Relaxed structures from a DFT study of the fcc Ir(111) / 2 atomic planes of hcp Ti(0001) / fcc Ir(111) junction

They can include metastable forms and reference structures, such as a clean host or a free molecule. Learned potentials proposed many of the starting structures, and made any amorphous part.

The stack (Ir157Ti26), relaxed in r2SCAN under constraints:
183
Lattice="10.7785 0 0 -5.3892 9.3345 0 0 0 38" pbc="T T F"
Ir 0 1.556 6.5
Ir 2.695 1.556 6.5
Ir 5.389 1.556 6.5
Ir 8.084 1.556 6.5
Ir -1.347 3.889 6.5
Ir 1.347 3.889 6.5
Ir 4.042 3.889 6.5
Ir 6.737 3.889 6.5
Ir -2.695 6.223 6.5
Ir 0 6.223 6.5
Ir 2.695 6.223 6.5
Ir 5.389 6.223 6.5
Ir -4.042 8.557 6.5
Ir -1.347 8.557 6.5
Ir 1.347 8.557 6.5
Ir 4.042 8.557 6.5
Ir 1.347 0.778 8.73
Ir 4.042 0.778 8.73
Ir 6.737 0.778 8.73
Ir 9.431 0.778 8.73
Ir 0 3.111 8.73
Ir 2.695 3.111 8.73
Ir 5.389 3.111 8.73
Ir 8.084 3.111 8.73
Ir -1.347 5.445 8.73
Ir 1.347 5.445 8.73
Ir 4.042 5.445 8.73
Ir 6.737 5.445 8.73
Ir -2.695 7.779 8.73
Ir 0 7.779 8.73
Ir 2.695 7.779 8.73
Ir 5.389 7.779 8.73
Ir 2.689 0.004 10.937
Ir 5.38 0.009 10.934
Ir 8.083 0 10.937
Ir -1.336 2.335 10.934
Ir 1.349 2.334 10.938
Ir 4.04 2.336 10.937
Ir 6.745 2.335 10.933
Ir -2.69 4.668 10.939
Ir 0.004 4.669 10.938
Ir 2.692 4.666 10.938
Ir 5.388 4.662 10.938
Ir -1.353 7.006 10.939
Ir 1.339 7.008 10.933
Ir 4.037 6.99 10.935
Ir 6.734 6.995 10.939
Ir 5.385 9.325 10.933
Ir 8.116 1.567 13.146
Ir 4.033 8.522 13.145
Ir 1.319 8.581 13.144
Ir 0.012 1.534 13.157
Ir 2.701 1.544 13.167
Ir 5.401 1.577 13.159
Ir -1.342 3.905 13.163
Ir 1.332 3.889 13.168
Ir 4.045 3.9 13.166
Ir 6.768 3.895 13.162
Ir -2.696 6.223 13.165
Ir -0.024 6.247 13.16
Ir 2.667 6.223 13.157
Ir 5.397 6.209 13.162
Ir -4.055 8.525 13.161
Ir -1.366 8.554 13.163
Ir 1.362 0.732 15.42
Ir 9.462 0.722 15.366
Ir 6.769 0.832 15.371
Ir 2.693 3.109 15.442
Ir 5.417 3.147 15.422
Ir 1.299 5.458 15.418
Ir 2.63 7.783 15.363
Ir 4.071 0.826 15.466
Ir 0.027 3.06 15.469
Ir 8.146 3.108 15.534
Ir 3.979 5.446 15.465
Ir 6.753 5.415 15.521
Ir -1.333 5.473 15.525
Ir 5.351 7.723 15.535
Ir -2.731 7.776 15.521
Ir -0.032 7.834 15.539
Ti 1.386 2.045 17.545
Ti 4.25 2.517 17.543
Ti 2.407 4.756 17.543
Ti 6.33 0.122 17.606
Ti 9.048 1.429 17.605
Ti -0.7 4.07 17.622
Ti 5.21 5.538 17.613
Ti -2.707 6.217 17.591
Ti 3.438 7.748 17.606
Ti -1.86 9.037 17.617
Ti 6.987 3.361 17.711
Ti 0.303 6.697 17.714
Ti -4.635 8.59 17.71
Ti 0.052 1.08 19.787
Ti 2.959 1.492 19.79
Ti 5.749 1.846 19.786
Ti 1.139 3.674 19.792
Ti 3.938 4.156 19.788
Ti 2.236 6.394 19.787
Ti 2.677 9.328 19.759
Ti 6.542 4.961 20.257
Ti -0.862 5.528 20.257
Ti -3.037 8.168 20.254
Ti 8.414 2.676 20.559
Ti 4.825 7.694 20.563
Ti 0.185 8.289 20.56
Ir 4.124 0.65 21.867
Ir 1.367 0.672 21.878
Ir 9.464 0.652 21.927
Ir 6.801 0.879 21.928
Ir -0.174 3.083 21.87
Ir 2.678 3.109 21.865
Ir 5.44 3.189 21.878
Ir 1.222 5.461 21.879
Ir 4.085 5.589 21.866
Ir 2.545 7.793 21.928
Ir -2.547 4.709 21.992
Ir 6.678 6.834 21.992
Ir -1.484 7.119 21.993
Ir -0.016 1.535 24.145
Ir 2.686 1.537 24.133
Ir 5.387 1.561 24.146
Ir 1.314 3.889 24.134
Ir 4.035 3.899 24.135
Ir 2.664 6.227 24.146
Ir 8.08 1.545 24.196
Ir -1.366 3.862 24.235
Ir 6.731 3.877 24.206
Ir -0.016 6.232 24.207
Ir 5.354 6.232 24.235
Ir -4.071 8.548 24.207
Ir 4.013 8.546 24.195
Ir -1.343 8.563 24.237
Ir 1.331 8.568 24.196
Ir -2.711 6.219 24.253
Ir 2.684 -0.001 26.4
Ir 5.375 0.002 26.427
Ir 1.335 2.325 26.392
Ir 4.028 2.335 26.393
Ir 6.718 2.333 26.412
Ir 9.419 2.325 26.427
Ir -0.014 4.657 26.4
Ir 2.673 4.662 26.393
Ir 5.369 4.665 26.399
Ir 8.069 4.655 26.434
Ir -1.358 7 26.435
Ir 1.329 6.993 26.411
Ir 4.021 6.995 26.425
Ir 6.715 6.999 26.434
Ir 2.679 9.33 26.42
Ir 5.378 9.329 26.412
Ir 1.334 0.774 28.621
Ir 4.029 0.774 28.621
Ir 6.724 0.774 28.621
Ir 9.418 0.774 28.621
Ir -0.013 3.108 28.621
Ir 2.682 3.108 28.621
Ir 5.376 3.108 28.621
Ir 8.071 3.108 28.621
Ir -1.36 5.441 28.621
Ir 1.334 5.441 28.621
Ir 4.029 5.441 28.621
Ir 6.724 5.441 28.621
Ir -2.708 7.775 28.621
Ir -0.013 7.775 28.621
Ir 2.682 7.775 28.621
Ir 5.376 7.775 28.621
Ir -0.013 1.552 30.851
Ir 2.682 1.552 30.851
Ir 5.376 1.552 30.851
Ir 8.071 1.552 30.851
Ir -1.36 3.885 30.851
Ir 1.334 3.885 30.851
Ir 4.029 3.885 30.851
Ir 6.724 3.885 30.851
Ir -2.708 6.219 30.851
Ir -0.013 6.219 30.851
Ir 2.682 6.219 30.851
Ir 5.376 6.219 30.851
Ir -4.055 8.553 30.851
Ir -1.36 8.553 30.851
Ir 1.334 8.553 30.851
Ir 4.029 8.553 30.851

The stack (Ir157Ti26), relaxed in r2SCAN under constraints:
183
Lattice="10.7785 0 0 -5.3892 9.3345 0 0 0 38" pbc="T T F"
Ir 0 1.556 6.5
Ir 2.695 1.556 6.5
Ir 5.389 1.556 6.5
Ir 8.084 1.556 6.5
Ir -1.347 3.889 6.5
Ir 1.347 3.889 6.5
Ir 4.042 3.889 6.5
Ir 6.737 3.889 6.5
Ir -2.695 6.223 6.5
Ir 0 6.223 6.5
Ir 2.695 6.223 6.5
Ir 5.389 6.223 6.5
Ir -4.042 8.557 6.5
Ir -1.347 8.557 6.5
Ir 1.347 8.557 6.5
Ir 4.042 8.557 6.5
Ir 1.347 0.778 8.73
Ir 4.042 0.778 8.73
Ir 6.737 0.778 8.73
Ir 9.431 0.778 8.73
Ir 0 3.111 8.73
Ir 2.695 3.111 8.73
Ir 5.389 3.111 8.73
Ir 8.084 3.111 8.73
Ir -1.347 5.445 8.73
Ir 1.347 5.445 8.73
Ir 4.042 5.445 8.73
Ir 6.737 5.445 8.73
Ir -2.695 7.779 8.73
Ir 0 7.779 8.73
Ir 2.695 7.779 8.73
Ir 5.389 7.779 8.73
Ir 5.394 0 10.939
Ir 8.088 0.002 10.938
Ir 1.342 2.323 10.935
Ir 4.039 2.328 10.939
Ir 6.731 2.338 10.939
Ir 9.423 2.341 10.933
Ir -0.001 4.667 10.937
Ir 2.69 4.658 10.933
Ir 5.383 4.671 10.937
Ir 8.075 4.677 10.934
Ir -4.044 7.003 10.938
Ir -1.339 7.002 10.933
Ir 1.358 7.002 10.934
Ir 4.043 7.001 10.938
Ir -2.696 9.329 10.938
Ir 5.387 9.333 10.938
Ir -1.376 3.914 13.144
Ir 1.338 3.855 13.145
Ir 0.033 6.234 13.146
Ir 2.703 1.542 13.162
Ir -0.027 1.555 13.157
Ir 5.388 1.556 13.164
Ir 8.061 1.58 13.16
Ir 4.029 3.858 13.161
Ir 6.718 3.887 13.163
Ir -2.683 6.244 13.158
Ir 2.707 6.201 13.157
Ir 5.395 6.212 13.167
Ir -4.038 8.567 13.167
Ir -1.316 8.563 13.162
Ir 1.353 8.572 13.163
Ir 4.027 8.556 13.168
Ir 9.383 0.789 15.421
Ir -0.065 3.115 15.364
Ir 1.378 5.389 15.366
Ir 4.057 5.399 15.421
Ir -1.315 5.499 15.369
Ir -2.667 7.814 15.424
Ir 5.388 7.777 15.443
Ir 4.058 0.748 15.519
Ir 1.285 0.778 15.466
Ir 6.751 0.807 15.521
Ir 2.657 3.056 15.534
Ir 5.353 3.109 15.519
Ir 8.052 3.168 15.538
Ir 6.766 5.494 15.467
Ir 2.722 7.726 15.469
Ir 0.063 7.775 15.535
Ti 10.494 0.09 17.546
Ti 4.085 6.712 17.547
Ti -3.83 7.186 17.547
Ti 2.52 0.873 17.61
Ti 5.381 1.55 17.59
Ti 0.744 3.082 17.606
Ti 6.228 4.367 17.612
Ti -1.75 4.795 17.607
Ti 0.973 6.098 17.606
Ti 2.001 8.742 17.617
Ti 8.394 2.035 17.714
Ti 3.452 3.922 17.71
Ti -1.094 8.029 17.71
Ti -0.456 1.73 19.794
Ti -0.012 4.661 19.761
Ti 2.75 5.743 19.793
Ti 5.657 6.156 19.794
Ti -2.327 6.514 19.794
Ti 3.837 8.342 19.797
Ti -4.139 8.825 19.794
Ti 3.858 0.297 20.247
Ti 5.052 3.496 20.247
Ti 7.223 0.863 20.251
Ti 2.136 3.022 20.552
Ti 8.271 3.624 20.553
Ti 0.338 7.343 20.553
Ir 9.306 0.787 21.869
Ir 1.399 0.933 21.85
Ir -0.15 3.127 21.925
Ir 1.389 5.31 21.925
Ir 4.076 5.337 21.867
Ir 6.831 5.311 21.851
Ir -1.271 5.552 21.925
Ir 2.515 7.747 21.855
Ir 5.378 7.775 21.859
Ir -2.635 7.867 21.868
Ir 5.534 0.037 21.992
Ir 3.987 2.174 21.991
Ir 6.611 2.448 21.993
Ir -0.02 1.555 24.149
Ir -2.697 6.225 24.149
Ir 2.686 6.208 24.148
Ir 5.394 6.2 24.144
Ir 4.007 8.55 24.145
Ir -4.044 8.575 24.144
Ir 2.666 1.574 24.231
Ir 5.378 1.552 24.236
Ir 8.068 1.564 24.205
Ir -1.366 3.894 24.202
Ir 1.333 3.874 24.201
Ir 4.024 3.875 24.205
Ir 6.755 3.889 24.232
Ir 0 6.221 24.202
Ir 1.325 8.527 24.232
Ir -1.345 8.551 24.205
Ir 1.328 0.765 26.411
Ir 4.021 0.766 26.425
Ir 6.737 0.77 26.426
Ir 9.423 0.77 26.412
Ir -0.017 3.106 26.422
Ir 2.679 3.109 26.415
Ir 5.375 3.12 26.425
Ir 8.075 3.111 26.416
Ir -1.359 5.447 26.423
Ir 1.339 5.439 26.423
Ir 4.032 5.446 26.411
Ir 6.719 5.454 26.412
Ir -2.712 7.774 26.412
Ir -0.01 7.772 26.416
Ir 2.696 7.773 26.411
Ir 5.377 7.775 26.41
Ir 1.332 2.33 28.621
Ir 4.027 2.33 28.621
Ir 6.722 2.33 28.621
Ir 9.416 2.33 28.621
Ir -0.015 4.663 28.621
Ir 2.68 4.663 28.621
Ir 5.374 4.663 28.621
Ir 8.069 4.663 28.621
Ir -1.362 6.997 28.621
Ir 1.332 6.997 28.621
Ir 4.027 6.997 28.621
Ir 6.722 6.997 28.621
Ir -2.709 9.331 28.621
Ir -0.015 9.331 28.621
Ir 2.68 9.331 28.621
Ir 5.374 9.331 28.621
Ir -0.015 1.552 30.851
Ir 2.68 1.552 30.851
Ir 5.374 1.552 30.851
Ir 8.069 1.552 30.851
Ir -1.362 3.885 30.851
Ir 1.332 3.885 30.851
Ir 4.027 3.885 30.851
Ir 6.722 3.885 30.851
Ir -2.709 6.219 30.851
Ir -0.015 6.219 30.851
Ir 2.68 6.219 30.851
Ir 5.374 6.219 30.851
Ir -4.057 8.553 30.851
Ir -1.362 8.553 30.851
Ir 1.332 8.553 30.851
Ir 4.027 8.553 30.851

The stack (Ir158Ti26), relaxed in r2SCAN under constraints:
184
Lattice="10.7785 0 0 -5.3892 9.3345 0 0 0 38" pbc="T T F"
Ir 0 1.556 6.5
Ir 2.695 1.556 6.5
Ir 5.389 1.556 6.5
Ir 8.084 1.556 6.5
Ir -1.347 3.889 6.5
Ir 1.347 3.889 6.5
Ir 4.042 3.889 6.5
Ir 6.737 3.889 6.5
Ir -2.695 6.223 6.5
Ir 0 6.223 6.5
Ir 2.695 6.223 6.5
Ir 5.389 6.223 6.5
Ir -4.042 8.557 6.5
Ir -1.347 8.557 6.5
Ir 1.347 8.557 6.5
Ir 4.042 8.557 6.5
Ir 1.347 0.778 8.73
Ir 4.042 0.778 8.73
Ir 6.737 0.778 8.73
Ir 9.431 0.778 8.73
Ir 0 3.111 8.73
Ir 2.695 3.111 8.73
Ir 5.389 3.111 8.73
Ir 8.084 3.111 8.73
Ir -1.347 5.445 8.73
Ir 1.347 5.445 8.73
Ir 4.042 5.445 8.73
Ir 6.737 5.445 8.73
Ir -2.695 7.779 8.73
Ir 0 7.779 8.73
Ir 2.695 7.779 8.73
Ir 5.389 7.779 8.73
Ir 2.684 0.002 10.938
Ir 10.766 0.002 10.939
Ir -1.349 2.339 10.925
Ir 1.347 2.34 10.931
Ir 4.043 2.331 10.935
Ir 6.736 2.321 10.936
Ir 0.008 4.679 10.931
Ir 2.701 4.672 10.941
Ir 5.391 4.657 10.939
Ir 8.082 4.666 10.931
Ir -1.352 7.006 10.93
Ir 1.353 7.008 10.938
Ir 4.041 6.998 10.938
Ir 6.725 7.003 10.934
Ir -0.003 9.329 10.946
Ir 2.691 9.331 10.939
Ir 0.004 1.578 13.149
Ir -1.333 3.91 13.136
Ir 1.365 3.898 13.15
Ir -2.716 6.229 13.13
Ir 0.015 6.253 13.14
Ir 5.373 1.55 13.166
Ir 2.688 1.564 13.156
Ir 8.101 1.551 13.166
Ir 4.046 3.876 13.176
Ir 6.74 3.857 13.152
Ir 2.702 6.218 13.184
Ir 5.386 6.187 13.166
Ir 4.038 8.541 13.176
Ir -4.071 8.564 13.16
Ir -1.383 8.563 13.168
Ir 1.341 8.57 13.187
Ir -1.356 5.512 15.299
Ir 1.295 0.827 15.435
Ir 6.766 0.774 15.428
Ir 8.162 3.1 15.44
Ir 0.011 3.198 15.45
Ir 6.771 5.383 15.412
Ir 1.337 5.514 15.421
Ir 5.33 7.712 15.433
Ir -2.777 7.761 15.431
Ir 3.984 0.748 15.46
Ir 9.426 0.747 15.454
Ir 2.707 3.126 15.476
Ir 5.416 3.054 15.482
Ir -0.028 7.815 15.529
Ir 4.059 5.44 15.599
Ir 2.686 7.773 15.646
Ti -4.804 8.84 17.475
Ti 8.129 0.195 17.573
Ti 5.357 0.905 17.596
Ti 2.534 1.47 17.608
Ti -0.577 2.077 17.592
Ti 7.122 3.155 17.631
Ti 4.297 3.795 17.622
Ti 1.435 4.181 17.582
Ti -1.397 4.865 17.593
Ti 0.971 7.035 17.63
Ti 6.494 6.111 17.661
Ti -1.795 7.908 17.652
Ti 3.821 6.723 17.788
Ti 10.073 0.256 19.875
Ti 4.068 1.969 19.858
Ti 1.154 2.449 19.859
Ti -1.684 3.26 19.898
Ti 2.933 4.73 19.922
Ti 0.197 5.536 19.887
Ti -2.583 6.128 19.921
Ti -3.098 8.987 19.893
Ti 6.985 1.436 19.95
Ti 5.821 4.272 19.959
Ti -0.17 8.544 19.965
Ti 2.462 7.362 21.916
Ir 3.896 0.338 21.986
Ir 1.166 0.383 21.983
Ir -0.162 2.69 22.03
Ir 2.61 2.707 21.963
Ir 5.308 2.682 21.983
Ti 5.38 7.319 21.977
Ir 6.57 0.294 22.116
Ir 9.233 0.321 22.082
Ir 7.964 2.669 22.066
Ir -1.463 5.009 22.052
Ir 1.278 4.997 22.064
Ir 3.99 5.032 22.101
Ir 6.685 5.04 22.104
Ir -0.102 7.281 22.068
Ir -2.851 7.383 22.064
Ir 3.923 6.587 24.223
Ir 1.231 1.903 24.31
Ir 3.924 1.9 24.297
Ir 9.301 1.891 24.331
Ir -0.106 4.219 24.322
Ir 2.607 4.23 24.325
Ir 5.284 4.237 24.344
Ir 1.25 6.55 24.295
Ir -1.477 6.564 24.344
Ir 6.604 6.594 24.309
Ir -2.828 8.922 24.32
Ir -0.139 8.888 24.336
Ir 2.56 8.869 24.308
Ir 5.244 8.886 24.254
Ir 6.601 1.887 24.351
Ir 7.969 4.224 24.351
Ir 2.565 1.124 26.545
Ir 1.227 3.46 26.547
Ir 2.569 5.787 26.549
Ir -4.177 8.126 26.539
Ir -1.479 8.117 26.543
Ir 1.224 8.109 26.543
Ir 3.921 8.117 26.528
Ir -0.125 1.13 26.555
Ir 5.264 1.113 26.552
Ir 7.962 1.118 26.564
Ir -1.464 3.456 26.563
Ir 3.926 3.458 26.551
Ir 6.623 3.455 26.563
Ir -2.813 5.784 26.572
Ir -0.128 5.783 26.561
Ir 5.276 5.791 26.551
Ir 1.223 0.342 28.756
Ir 3.918 0.342 28.756
Ir 6.612 0.342 28.756
Ir 9.307 0.342 28.756
Ir -0.124 2.676 28.756
Ir 2.57 2.676 28.756
Ir 5.265 2.676 28.756
Ir 7.96 2.676 28.756
Ir -1.472 5.01 28.756
Ir 1.223 5.01 28.756
Ir 3.918 5.01 28.756
Ir 6.612 5.01 28.756
Ir -2.819 7.343 28.756
Ir -0.124 7.343 28.756
Ir 2.57 7.343 28.756
Ir 5.265 7.343 28.756
Ir 1.223 1.898 30.987
Ir 3.918 1.898 30.987
Ir 6.612 1.898 30.987
Ir 9.307 1.898 30.987
Ir -0.124 4.232 30.987
Ir 2.57 4.232 30.987
Ir 5.265 4.232 30.987
Ir 7.96 4.232 30.987
Ir -1.472 6.565 30.987
Ir 1.223 6.565 30.987
Ir 3.918 6.565 30.987
Ir 6.612 6.565 30.987
Ir -2.819 8.899 30.987
Ir -0.124 8.899 30.987
Ir 2.57 8.899 30.987
Ir 5.265 8.899 30.987

One of the parted halves (Ir80), relaxed in r2SCAN with the first 32 atoms held:
80
Lattice="10.7785 0 0 -5.3892 9.3345 0 0 0 38" pbc="T T F"
Ir 0 1.556 6.5
Ir 2.695 1.556 6.5
Ir 5.389 1.556 6.5
Ir 8.084 1.556 6.5
Ir -1.347 3.889 6.5
Ir 1.347 3.889 6.5
Ir 4.042 3.889 6.5
Ir 6.737 3.889 6.5
Ir -2.695 6.223 6.5
Ir 0 6.223 6.5
Ir 2.695 6.223 6.5
Ir 5.389 6.223 6.5
Ir -4.042 8.557 6.5
Ir -1.347 8.557 6.5
Ir 1.347 8.557 6.5
Ir 4.042 8.557 6.5
Ir 1.347 0.778 8.73
Ir 4.042 0.778 8.73
Ir 6.737 0.778 8.73
Ir 9.431 0.778 8.73
Ir 0 3.111 8.73
Ir 2.695 3.111 8.73
Ir 5.389 3.111 8.73
Ir 8.084 3.111 8.73
Ir -1.347 5.445 8.73
Ir 1.347 5.445 8.73
Ir 4.042 5.445 8.73
Ir 6.737 5.445 8.73
Ir -2.695 7.779 8.73
Ir 0 7.779 8.73
Ir 2.695 7.779 8.73
Ir 5.389 7.779 8.73
Ir 2.693 -0.001 10.949
Ir 5.388 -0.001 10.949
Ir 8.083 -0.001 10.949
Ir 10.778 -0.001 10.949
Ir 1.346 2.333 10.949
Ir 4.041 2.333 10.949
Ir 6.736 2.333 10.948
Ir 9.43 2.333 10.949
Ir -0.001 4.666 10.949
Ir 2.694 4.666 10.949
Ir 5.388 4.667 10.949
Ir 8.083 4.667 10.949
Ir -1.349 7 10.949
Ir 1.346 7 10.949
Ir 4.041 7 10.948
Ir 6.736 7 10.949
Ir -0.002 1.554 13.176
Ir 2.693 1.554 13.176
Ir 5.387 1.554 13.175
Ir 8.082 1.554 13.175
Ir -1.349 3.888 13.175
Ir 1.345 3.888 13.176
Ir 4.04 3.888 13.176
Ir 6.734 3.888 13.175
Ir -2.697 6.221 13.175
Ir -0.002 6.221 13.175
Ir 2.692 6.221 13.175
Ir 5.387 6.221 13.175
Ir -4.044 8.555 13.175
Ir -1.35 8.555 13.175
Ir 1.345 8.555 13.175
Ir 4.04 8.555 13.174
Ir 1.35 0.775 15.362
Ir 4.045 0.775 15.361
Ir 6.739 0.775 15.36
Ir 9.434 0.775 15.36
Ir 0.002 3.109 15.362
Ir 2.697 3.109 15.362
Ir 5.392 3.109 15.361
Ir 8.086 3.109 15.361
Ir -1.345 5.443 15.361
Ir 1.35 5.443 15.361
Ir 4.045 5.443 15.361
Ir 6.739 5.443 15.361
Ir -2.692 7.776 15.361
Ir 0.003 7.776 15.361
Ir 2.697 7.777 15.36
Ir 5.392 7.776 15.361

One of the parted halves (Ir78Ti26), relaxed in r2SCAN with the first 32 atoms held:
104
Lattice="10.7785 0 0 -5.3892 9.3345 0 0 0 38" pbc="T T F"
Ir 1.223 0.342 28.756
Ir 3.918 0.342 28.756
Ir 6.612 0.342 28.756
Ir 9.307 0.342 28.756
Ir -0.124 2.676 28.756
Ir 2.57 2.676 28.756
Ir 5.265 2.676 28.756
Ir 7.96 2.676 28.756
Ir -1.472 5.01 28.756
Ir 1.223 5.01 28.756
Ir 3.918 5.01 28.756
Ir 6.612 5.01 28.756
Ir -2.819 7.343 28.756
Ir -0.124 7.343 28.756
Ir 2.57 7.343 28.756
Ir 5.265 7.343 28.756
Ir 1.223 1.898 30.987
Ir 3.918 1.898 30.987
Ir 6.612 1.898 30.987
Ir 9.307 1.898 30.987
Ir -0.124 4.232 30.987
Ir 2.57 4.232 30.987
Ir 5.265 4.232 30.987
Ir 7.96 4.232 30.987
Ir -1.472 6.565 30.987
Ir 1.223 6.565 30.987
Ir 3.918 6.565 30.987
Ir 6.612 6.565 30.987
Ir -2.819 8.899 30.987
Ir -0.124 8.899 30.987
Ir 2.57 8.899 30.987
Ir 5.265 8.899 30.987
Ti 4.695 8.861 17.509
Ti 1.192 4.446 17.647
Ti -1.549 4.946 17.611
Ti 1.846 1.247 17.705
Ti -0.773 2.161 17.718
Ti 5.112 0.926 17.792
Ti 4.22 3.697 17.814
Ti 7.115 3.563 17.862
Ti 6.407 6.633 18.016
Ti -1.367 7.501 17.959
Ti 1.538 7.48 18.059
Ti 8.14 0.348 19.475
Ti 4.067 7.275 19.474
Ti 0.975 2.973 19.815
Ti 2.731 4.889 19.838
Ti -2.997 8.67 19.799
Ti 0.004 0.577 19.851
Ti 3.613 1.934 19.864
Ti 6.298 2.104 19.948
Ti -1.822 3.28 19.936
Ti 5.524 4.671 19.916
Ti 0.068 5.87 19.868
Ti -2.783 5.952 19.935
Ti -0.046 8.71 19.991
Ir 9.281 0.256 21.884
Ti 2.418 7.357 21.936
Ir 3.897 0.347 21.99
Ir 6.612 0.349 22.033
Ir -0.155 2.653 22.047
Ir 2.567 2.747 22.029
Ir 5.227 2.741 22.042
Ir -1.458 5.007 22.035
Ir 1.209 4.984 22.044
Ir 3.938 5.119 22.019
Ti 5.424 7.348 22.032
Ir 1.254 0.363 22.07
Ir 7.956 2.626 22.091
Ir 6.668 5.008 22.137
Ir -0.125 7.314 22.121
Ir -2.813 7.357 22.105
Ir 3.92 6.592 24.246
Ir 1.224 1.898 24.324
Ir 3.913 1.905 24.314
Ir 6.586 1.892 24.347
Ir 9.294 1.856 24.315
Ir -0.115 4.211 24.324
Ir 7.973 4.202 24.342
Ir 2.596 4.255 24.33
Ir 5.265 4.251 24.347
Ir 1.242 6.563 24.29
Ir 6.606 6.568 24.31
Ir -2.807 8.911 24.342
Ir -0.119 8.908 24.316
Ir 2.577 8.878 24.269
Ir 5.268 8.885 24.263
Ir -1.469 6.558 24.36
Ir 3.918 3.463 26.549
Ir -4.171 8.12 26.538
Ir -1.467 8.115 26.545
Ir 1.234 8.114 26.535
Ir 3.923 8.126 26.521
Ir -0.125 1.129 26.561
Ir 2.565 1.12 26.554
Ir 5.265 1.117 26.553
Ir 7.96 1.123 26.558
Ir -1.466 3.447 26.557
Ir 1.223 3.462 26.552
Ir 6.618 3.457 26.554
Ir -2.81 5.777 26.572
Ir -0.129 5.777 26.566
Ir 2.562 5.793 26.553
Ir 5.273 5.795 26.557

One of the parted halves (Ir78Ti26, net moment 7.3 μB), relaxed in r2SCAN with the first 32 atoms held:
104
Lattice="10.7785 0 0 -5.3892 9.3345 0 0 0 38" pbc="T T F"
Ir 1.223 0.342 28.756
Ir 3.918 0.342 28.756
Ir 6.612 0.342 28.756
Ir 9.307 0.342 28.756
Ir -0.124 2.676 28.756
Ir 2.57 2.676 28.756
Ir 5.265 2.676 28.756
Ir 7.96 2.676 28.756
Ir -1.472 5.01 28.756
Ir 1.223 5.01 28.756
Ir 3.918 5.01 28.756
Ir 6.612 5.01 28.756
Ir -2.819 7.343 28.756
Ir -0.124 7.343 28.756
Ir 2.57 7.343 28.756
Ir 5.265 7.343 28.756
Ir 1.223 1.898 30.987
Ir 3.918 1.898 30.987
Ir 6.612 1.898 30.987
Ir 9.307 1.898 30.987
Ir -0.124 4.232 30.987
Ir 2.57 4.232 30.987
Ir 5.265 4.232 30.987
Ir 7.96 4.232 30.987
Ir -1.472 6.565 30.987
Ir 1.223 6.565 30.987
Ir 3.918 6.565 30.987
Ir 6.612 6.565 30.987
Ir -2.819 8.899 30.987
Ir -0.124 8.899 30.987
Ir 2.57 8.899 30.987
Ir 5.265 8.899 30.987
Ti 3.973 8.606 17.404
Ti -1.381 5.089 17.641
Ti 4.016 5.488 17.624
Ti 6.345 0.801 17.716
Ti 1.62 0.881 17.724
Ti 9.374 2.018 17.675
Ti 1.118 4.14 17.726
Ti 6.971 4.148 17.809
Ti -1.461 7.854 17.842
Ti 1.575 7.093 18.014
Ti 6.389 7.086 18.024
Ti -0.117 0.328 19.632
Ti 3.808 2.051 19.579
Ti 3.978 7.195 19.628
Ti 8.112 0.364 19.669
Ti 2.602 4.84 19.841
Ti -1.656 3.427 19.868
Ti 5.4 4.82 19.856
Ti 0.019 5.885 19.911
Ti -2.846 5.977 19.913
Ti 6.493 2.327 19.984
Ti 1.077 2.62 19.97
Ti -2.939 8.813 20.016
Ti 0.053 8.811 19.968
Ir 2.617 2.737 21.949
Ir 9.317 0.227 21.967
Ir 3.924 0.387 21.958
Ir 5.209 2.748 21.991
Ir -1.471 5.016 22.035
Ir 3.931 5.134 22.01
Ti 2.408 7.35 22.02
Ti 5.442 7.348 22.035
Ir 1.221 0.387 22.054
Ir 6.613 0.372 22.054
Ir 8 2.634 22.077
Ir -0.185 2.665 22.08
Ir 1.197 4.979 22.078
Ir 6.658 4.998 22.108
Ir -2.807 7.35 22.131
Ir -0.132 7.336 22.098
Ir 9.301 1.849 24.328
Ir 1.233 1.904 24.331
Ir 3.916 1.902 24.314
Ir 6.592 1.902 24.334
Ir -0.123 4.208 24.332
Ir 2.59 4.239 24.312
Ir 5.26 4.244 24.326
Ir 7.968 4.201 24.337
Ir 1.234 6.559 24.291
Ir 3.919 6.582 24.255
Ir 6.605 6.559 24.307
Ir -2.811 8.921 24.331
Ir -0.124 8.913 24.321
Ir 2.576 8.877 24.274
Ir 5.272 8.879 24.276
Ir -1.467 6.564 24.363
Ir 3.918 3.464 26.546
Ir -4.169 8.117 26.536
Ir -1.469 8.118 26.543
Ir 1.232 8.115 26.535
Ir 3.92 8.124 26.525
Ir -0.123 1.127 26.561
Ir 2.566 1.12 26.553
Ir 5.268 1.119 26.552
Ir 7.957 1.125 26.564
Ir -1.469 3.447 26.56
Ir 1.224 3.463 26.554
Ir 6.616 3.46 26.556
Ir -2.809 5.777 26.572
Ir -0.131 5.778 26.571
Ir 2.562 5.792 26.55
Ir 5.273 5.792 26.556
